Relaxed structures from a DFT study of an N vacancy near the interface of Al2O3 on GaN(0001)

They can include metastable forms and reference structures, such as a clean host or a free molecule. Learned potentials proposed many of the starting structures, and made any amorphous part.

A periodic cell (Al104Ga150H8N149O158, charge -1), relaxed in HSE06:
569
Lattice="11.037 11.47 0 -11.92 11.47 0 -0.3313 -0.3754 23.6772" pbc="T T T"
N -3.618 5.495 0.045
N 0.798 10.082 0.041
N -4.065 16.943 0.021
N 0.341 21.544 0.041
N 2.522 3.997 0.078
N -0.521 4.782 0.129
N -4.515 8.548 0.149
N -3.162 13.895 0.069
N 8.297 13.924 0.122
N 2.072 15.476 0.087
N -0.982 16.253 0.141
N 0.33 1.682 0.199
N 4.763 6.257 0.18
N 6.96 8.533 0.171
N -7.581 9.355 0.187
N 3.907 9.356 0.198
N -5.386 11.627 0.215
N 6.096 11.635 0.246
N -0.103 13.151 0.196
N 4.3 17.733 0.177
N 1.699 7.058 0.267
N -1.425 7.825 0.29
N -2.316 10.875 0.27
N 9.15 10.882 0.289
N 1.23 18.522 0.268
N -1.89 19.28 0.311
Ga -4.578 15.161 0.603
Ga -8.945 10.616 0.743
Ga -6.771 12.936 0.652
Ga 4.717 12.949 0.683
Ga -9.766 13.658 0.704
Ga 1.714 13.662 0.711
Ga 6.909 15.207 0.681
Ga -7.606 15.931 0.746
Ga -1.004 3.006 0.779
Ga 1.23 5.24 0.808
Ga -1.9 6 0.806
Ga -4.927 6.747 0.775
Ga 3.501 7.561 0.843
Ga 0.352 8.351 0.84
Ga -5.815 9.818 0.824
Ga 5.673 9.816 0.843
Ga 2.55 10.622 0.752
Ga -0.511 11.332 0.8
Ga -3.622 12.185 0.83
Ga -1.452 14.47 0.77
Ga 3.858 15.937 0.76
Ga 0.762 16.706 0.827
Ga -2.38 17.451 0.845
Ga -5.344 18.187 0.811
Ga 3.027 19.037 0.826
Ga -0.115 19.814 0.848
Ga -0.959 22.8 0.806
Ga -2.79 9.075 0.88
Ga 8.68 9.075 0.901
Ga 7.857 12.196 0.862
N -4.563 15.064 2.533
N -6.759 12.873 2.635
N 2.112 2.204 2.673
N -0.977 2.977 2.728
N 4.312 4.49 2.703
N 1.235 5.266 2.748
N -4.954 6.782 2.733
N -8.953 10.609 2.705
N 2.549 10.621 2.715
N -0.522 11.371 2.74
N 10.952 11.378 2.745
N 4.742 12.913 2.671
N 1.667 13.673 2.679
N -1.426 14.442 2.717
N 6.947 15.202 2.68
N 3.848 15.961 2.721
N -1.863 6.012 2.755
N 3.469 7.551 2.78
N 0.369 8.326 2.774
N -2.749 9.074 2.802
N 8.722 9.098 2.816
N -5.837 9.837 2.757
N 5.659 9.847 2.773
N -3.633 12.118 2.752
N 7.846 12.168 2.786
N 0.75 16.731 2.767
N -2.38 17.463 2.8
N -5.338 18.206 2.778
N 2.981 19.026 2.761
N -0.107 19.792 2.776
Ga -5.418 11.642 3.35
Ga -8.499 12.393 3.339
Ga 2.988 12.41 3.35
Ga -3.204 13.917 3.33
Ga -6.296 14.647 3.291
Ga 5.189 14.69 3.338
Ga 0.356 1.701 3.363
Ga 2.562 3.979 3.362
Ga -0.528 4.753 3.391
Ga -3.638 5.501 3.362
Ga 4.816 6.26 3.399
Ga 1.699 7.042 3.404
Ga -1.408 7.798 3.391
Ga 6.968 8.545 3.429
Ga -4.52 8.563 3.402
Ga -7.619 9.351 3.372
Ga 3.882 9.355 3.385
Ga 0.802 10.114 3.405
Ga -2.297 10.869 3.393
Ga 9.178 10.888 3.409
Ga 6.068 11.653 3.377
Ga -0.099 13.173 3.36
Ga 8.283 13.961 3.377
Ga 2.082 15.453 3.373
Ga -1.035 16.23 3.428
Ga 4.312 17.744 3.361
Ga 1.212 18.512 3.406
Ga -1.888 19.258 3.412
Ga 0.342 21.574 3.41
Ga -4.136 16.755 3.482
N -6.312 14.657 5.248
N 0.361 1.718 5.32
N -2.737 2.496 5.332
N 2.567 4.006 5.319
N -0.519 4.763 5.344
N -3.625 5.527 5.314
N -1.393 7.807 5.34
N -4.504 8.585 5.344
N -7.613 9.356 5.323
N 3.878 9.371 5.334
N 0.79 10.117 5.347
N -2.287 10.867 5.338
N -5.404 11.638 5.299
N 6.073 11.69 5.325
N -8.497 12.406 5.297
N 2.976 12.422 5.309
N -0.106 13.186 5.316
N -3.168 13.887 5.284
N 5.186 14.718 5.298
N 2.056 15.479 5.331
N 4.313 17.768 5.314
N -1.826 19.365 5.345
N 4.909 6.304 5.351
N 1.716 7.05 5.351
N 6.98 8.68 5.357
N -10.683 10.131 5.351
N 9.198 10.933 5.354
N -1.104 16.297 5.379
N 1.215 18.523 5.352
Ga -4.49 15.298 5.665
Ga -4.95 6.799 5.949
Ga -5.842 9.866 5.949
Ga -3.634 12.143 5.944
Ga -6.728 12.913 5.933
Ga -7.554 15.99 5.912
Ga 3.845 15.985 5.928
Ga -0.073 -0.058 5.997
Ga 2.125 2.221 5.967
Ga -0.961 2.979 5.98
Ga -4.08 3.753 5.952
Ga 1.249 5.272 5.987
Ga -1.858 6.029 5.965
Ga 3.515 7.56 5.956
Ga 0.374 8.324 5.984
Ga -2.72 9.087 5.969
Ga 8.761 9.147 5.982
Ga 5.639 9.904 5.971
Ga -8.927 10.64 5.974
Ga 2.549 10.637 5.977
Ga -0.532 11.401 5.983
Ga 7.847 12.178 5.969
Ga 4.737 12.94 5.953
Ga 1.647 13.687 5.975
Ga -1.445 14.469 5.961
Ga 0.704 16.758 5.993
Ga -2.528 17.663 6.04
Ga -5.11 18.31 6.029
Ga 2.983 19.04 5.955
Ga -0.087 19.819 5.998
N -4.488 15.285 7.75
N 2.108 2.219 7.931
N -0.953 2.968 7.942
N -4.067 3.756 7.903
N 4.322 4.534 7.86
N -1.866 6.033 7.916
N -4.936 6.824 7.894
N -8.051 7.588 7.906
N 3.436 7.591 7.906
N 0.355 8.324 7.939
N -2.708 9.101 7.919
N 8.775 9.127 7.941
N -5.841 9.891 7.898
N 5.634 9.914 7.921
N -8.933 10.649 7.925
N 2.536 10.643 7.927
N -0.514 11.388 7.94
N -3.624 12.159 7.897
N 7.853 12.164 7.924
N -6.731 12.94 7.881
N 4.73 12.942 7.901
N 1.652 13.685 7.936
N -1.397 14.445 7.925
N 3.867 15.997 7.872
N -0.063 -0.071 7.957
N 1.227 5.273 7.961
N 6.536 6.865 7.975
N 0.775 16.749 7.965
N -2.285 17.533 7.993
N -0.082 19.812 7.955
Ga -6.241 14.743 8.434
Ga -2.737 2.475 8.538
Ga 2.591 3.994 8.535
Ga -6.71 6.313 8.487
Ga 4.779 6.32 8.49
Ga -4.496 8.628 8.506
Ga 6.987 8.658 8.54
Ga -7.609 9.379 8.535
Ga 3.871 9.38 8.542
Ga -5.4 11.688 8.533
Ga -3.201 13.977 8.463
Ga 5.189 14.723 8.505
Ga 2.123 15.466 8.536
Ga -4.068 17.029 8.548
Ga 0.364 1.692 8.63
Ga -0.563 4.764 8.574
Ga -3.632 5.542 8.553
Ga 1.69 7.071 8.568
Ga -1.405 7.802 8.577
Ga -10.675 10.108 8.618
Ga 0.792 10.098 8.605
Ga -2.284 10.899 8.562
Ga 9.203 10.909 8.586
Ga 6.069 11.699 8.564
Ga -8.481 12.426 8.575
Ga 2.978 12.417 8.581
Ga -0.104 13.158 8.613
Ga -1.014 16.239 8.579
Ga 1.235 18.542 8.579
Ga -1.842 19.297 8.611
N -6.692 6.334 10.412
N 4.782 6.334 10.421
N -4.482 8.68 10.439
N -3.183 13.96 10.419
N -6.268 14.747 10.381
N 5.189 14.743 10.434
N -2.734 2.48 10.475
N 2.61 3.991 10.502
N -3.66 5.548 10.517
N -1.404 7.768 10.534
N 6.998 8.702 10.472
N -7.617 9.394 10.478
N 3.857 9.391 10.486
N -2.257 10.901 10.512
N 9.227 10.915 10.538
N -5.419 11.73 10.482
N 6.044 11.745 10.517
N -8.511 12.418 10.533
N 2.955 12.411 10.538
N 2.159 15.463 10.501
N -4.101 17.02 10.523
N 0.357 1.658 10.632
N -0.596 4.761 10.55
N 1.703 7.044 10.557
N -10.663 10.041 10.586
N 0.805 10.033 10.573
N -0.102 13.121 10.613
N -1.037 16.229 10.562
N 1.262 18.515 10.568
N -1.84 19.257 10.565
Ga -4.087 3.737 11.049
Ga 1.233 5.231 10.996
Ga -5.836 9.94 11.046
Ga -4.522 15.21 11.037
Ga 0.783 16.701 11.007
Ga -0.999 2.947 11.137
Ga 4.394 4.566 11.054
Ga -4.961 6.887 11.061
Ga 6.519 6.891 11.057
Ga -7.982 7.605 11.079
Ga 3.496 7.599 11.084
Ga -2.699 9.126 11.08
Ga 8.781 9.138 11.107
Ga 5.633 9.945 11.071
Ga -3.628 12.18 11.126
Ga -6.75 13.015 11.128
Ga -1.454 14.416 11.119
Ga 3.933 16.043 11.069
Ga 2.137 2.235 11.209
Ga 0.344 8.25 11.244
Ga -8.927 10.638 11.206
Ga 2.54 10.627 11.203
Ga 7.843 12.169 11.169
Ga 4.697 13.013 11.173
Ga 1.674 13.699 11.186
Ga -1.939 6.035 11.263
Ga -11.976 11.29 11.301
Ga -0.508 11.287 11.283
Ga -2.381 17.51 11.263
Ga -0.091 19.728 11.264
H 7.884 12.149 12.709
H -3.561 12.184 12.669
O 1.088 5.044 12.829
O -4.879 7.403 12.825
O 6.588 7.395 12.832
O 0.66 16.505 12.841
O -7.58 7.528 12.881
O 3.883 7.513 12.889
O -2.392 8.978 12.914
O -6.124 10.008 12.867
O 5.329 10.001 12.887
O -7.077 13.396 12.906
O 4.328 13.44 12.947
O -4.6 14.852 12.861
O 6.868 14.854 12.874
O -7.164 16.238 12.918
O 4.321 16.263 12.92
O -2.841 20.45 12.937
O 1.396 13.927 13.027
O 1.842 2.482 13.056
O -1.091 3.016 13.076
O -2.441 6.147 13.129
O -0.241 10.724 13.086
O 2.559 10.844 13.093
O -8.909 10.854 13.1
O -1.526 14.478 13.069
O -2.881 17.619 13.134
O -0.676 22.184 13.099
O 0.231 7.868 13.161
O -0.208 19.331 13.175
Al -3.321 7.688 13.652
Al -6.319 14.77 13.729
Al 5.159 14.795 13.748
Al -3.774 19.151 13.659
Al 0.497 3.607 13.784
Al -6.164 8.395 13.795
Al 5.299 8.382 13.804
Al 0.074 15.055 13.777
Al -2.762 2.905 13.882
Al 4.03 6.074 13.91
Al 0.835 6.389 13.933
Al -7.292 10.9 13.919
Al 4.16 10.884 13.949
Al -3.196 14.377 13.87
Al 3.595 17.564 13.908
Al 0.396 17.85 13.943
Al -0.898 9.223 14.056
Al -1.343 20.68 14.072
Al -10.343 11.142 14.318
Al 1.133 11.153 14.301
Al 2.422 13.871 14.495
Al -9.118 13.887 14.565
O -3.273 12.807 14.747
O -0.296 5.246 14.819
O 2.426 6.202 14.756
O -4.496 8.627 14.845
O 8.211 12.806 14.754
O -0.73 16.71 14.833
O 1.997 17.678 14.75
Al -2.146 5.744 14.908
O 6.967 8.623 14.853
Al -2.582 17.212 14.908
O -7.204 9.433 14.963
O 4.251 9.415 14.981
O 5.087 11.944 15.006
O -6.406 11.955 15.009
O -7.81 15.045 15.007
O 3.687 15.063 15.005
O -6.385 6.878 15.052
O 5.086 6.86 15.054
O -1.836 7.63 15.1
O -2.281 19.098 15.109
O 0.408 0.79 15.174
O -2.507 4.025 15.177
O 0.714 9.643 15.232
O 9.445 10.248 15.22
O -2.025 10.261 15.212
O -8.905 12.237 15.243
O 2.604 12.224 15.216
O -0.022 12.264 15.17
O 6.216 14.449 15.223
O -5.275 14.453 15.218
O -2.957 15.497 15.168
O 0.267 21.099 15.244
O 0.931 14.614 15.336
O 1.317 3.162 15.372
Al -1.772 11.991 15.359
Al 9.697 11.972 15.369
Al -4.907 12.65 15.579
Al 6.578 12.643 15.587
O -3.954 5.943 15.665
O -4.393 17.417 15.671
Al -3.501 9.643 15.931
Al 7.964 9.638 15.936
Al -4.969 7.331 16.117
Al 6.499 7.325 16.121
Al -4.016 4.222 16.291
Al -4.46 15.694 16.283
Al 2.416 6.478 16.509
O -4.231 11.089 16.537
O 7.255 11.092 16.549
Al -7.434 12.314 16.5
Al 4.055 12.312 16.498
Al 1.992 17.969 16.497
Al 0.606 1.961 16.644
Al -0.169 5.042 16.621
Al -7.397 9.163 16.649
Al 0.198 13.465 16.625
Al -0.592 16.563 16.635
Al 4.062 9.151 16.668
Al -7.57 15.42 16.735
Al 3.897 15.428 16.732
O -1.162 1.424 16.848
O -8.875 8.221 16.831
O 2.571 8.21 16.84
O -1.586 12.948 16.82
O 0.751 6.453 16.915
Al 0.979 9.118 16.887
O 0.308 18.014 16.864
Al 0.526 20.529 16.888
O -1.751 5.821 16.956
Al -1.856 7.604 17.016
O -2.186 17.3 16.964
Al -2.313 19.082 17.02
O -3.501 8.281 17.076
O 7.962 8.28 17.084
O -5.774 12.903 17.198
O 5.706 12.899 17.201
O -6.144 8.059 17.347
O -8.111 13.832 17.302
O 3.376 13.835 17.296
O 3.239 5.21 17.412
O 5.32 8.048 17.351
O -0.702 8.89 17.432
O -5.996 15.978 17.379
O 5.476 15.983 17.375
O 2.779 16.685 17.41
O -1.165 20.367 17.442
O -0.046 3.536 17.515
O -7.5 10.751 17.456
O 3.972 10.751 17.458
O -0.407 15.053 17.5
O -2.975 3.816 17.772
O -3.41 15.292 17.764
Al -1.914 2.457 18.03
Al -2.375 13.923 18.019
Al -4.781 11.821 18.059
Al 6.705 11.828 18.071
O -10.432 12.855 18.125
O 1.059 12.867 18.119
O -9.938 9.833 18.471
O 1.555 9.859 18.474
Al -2.418 5.354 18.696
O -3.425 12.636 18.733
Al -2.86 16.828 18.696
O 8.049 12.651 18.756
O -1.779 7.216 18.995
Al -8.627 13.788 18.993
Al 2.863 13.795 18.986
O -2.231 18.691 19.006
Al -6.414 7.678 19.061
Al 5.066 7.678 19.068
Al -1.203 9.296 19.113
Al -1.662 20.766 19.124
O -5.573 10.785 19.244
Al -10.401 11.432 19.201
Al 1.089 11.452 19.206
Al -6.031 16.11 19.21
Al 5.447 16.107 19.203
O 2.121 3.679 19.343
O 5.9 10.795 19.251
O -0.631 11.016 19.299
O -1.087 22.483 19.314
Al 0.3 3.464 19.391
O -0.777 4.956 19.449
Al 2.929 5.315 19.377
O -6.836 6.011 19.413
O 4.644 6.012 19.417
O -7.742 8.807 19.423
O 3.739 8.813 19.417
O -2.794 10.108 19.352
O 8.67 10.116 19.38
Al -7.395 10.644 19.355
Al 4.082 10.651 19.359
Al -0.135 14.945 19.377
O 1.694 15.147 19.362
O -1.212 16.436 19.435
Al 2.481 16.792 19.38
O -0.927 2.192 19.515
O 1.677 6.64 19.467
O -1.366 13.671 19.484
O 1.22 18.111 19.456
O -8.54 12.056 19.589
O 2.947 12.074 19.602
O -3.945 5.198 19.709
Al 1.939 8.444 19.652
Al -2.059 11.963 19.663
Al 9.408 11.966 19.688
O -7.124 14.746 19.676
O 4.365 14.745 19.684
O -4.382 16.671 19.703
Al 1.489 19.913 19.656
Al -0.195 6.659 19.81
Al -0.653 18.135 19.826
O -4.991 8.093 19.94
Al -4.365 9.68 19.864
Al 7.098 9.689 19.887
O 6.482 8.1 19.95
O 0.115 8.495 20.073
O -0.34 19.967 20.091
O -10.351 11.168 21.131
O 1.133 11.187 21.137
O 0.532 3.626 21.311
O 3.052 5.124 21.306
O -7.513 10.614 21.319
O 3.965 10.616 21.325
O -5.181 13.579 21.322
O 0.086 15.101 21.312
O 2.602 16.606 21.307
O -2.599 12.085 21.387
O 8.864 12.091 21.42
O 6.288 13.573 21.361
O -9.447 8.64 21.473
O 2.035 8.65 21.471
O -8.549 13.738 21.516
Al -6.688 14.408 21.549
O -6.116 16.245 21.516
O 5.36 16.249 21.539
O -2.517 3.855 21.594
O -0.698 6.312 21.553
O -4.231 9.748 21.631
O 2.954 13.755 21.556
Al 4.793 14.417 21.572
O -2.952 15.324 21.574
O -1.152 17.78 21.563
Al -3.878 5.126 21.659
O -3.457 6.916 21.727
O -6.653 7.639 21.747
O -1.444 9.253 21.736
O 7.226 9.751 21.655
Al -8.776 11.912 21.672
Al 2.716 11.923 21.685
Al -4.319 16.594 21.656
O -3.909 18.387 21.729
O 4.82 7.637 21.752
Al 0.478 9.59 21.772
O -1.906 20.716 21.756
Al 0.023 21.047 21.772
Al 2.23 3.637 21.868
Al -0.873 4.518 21.925
Al -4.849 8.063 21.891
Al 6.622 8.058 21.91
Al -3.565 13.596 21.874
Al 7.9 13.602 21.915
Al 1.785 15.116 21.872
Al -1.319 15.986 21.94
Al 4.481 5.888 21.997
Al -7.824 8.998 22.011
Al 3.658 8.999 22.022
Al 4.031 17.365 21.995
Al -1.847 7.519 22.144
Al -2.707 10.469 22.13
Al 8.756 10.466 22.15
Al -2.305 18.981 22.165
H -0.026 1.286 22.858
H 1.373 6.714 22.927
H -5.682 11.212 22.874
H 5.802 11.226 22.905
H -0.455 12.756 22.855
H 0.892 18.167 22.927
N -8.844 11.969 23.641
N -6.691 14.316 23.597
N 2.65 11.978 23.658
N 4.81 14.336 23.661
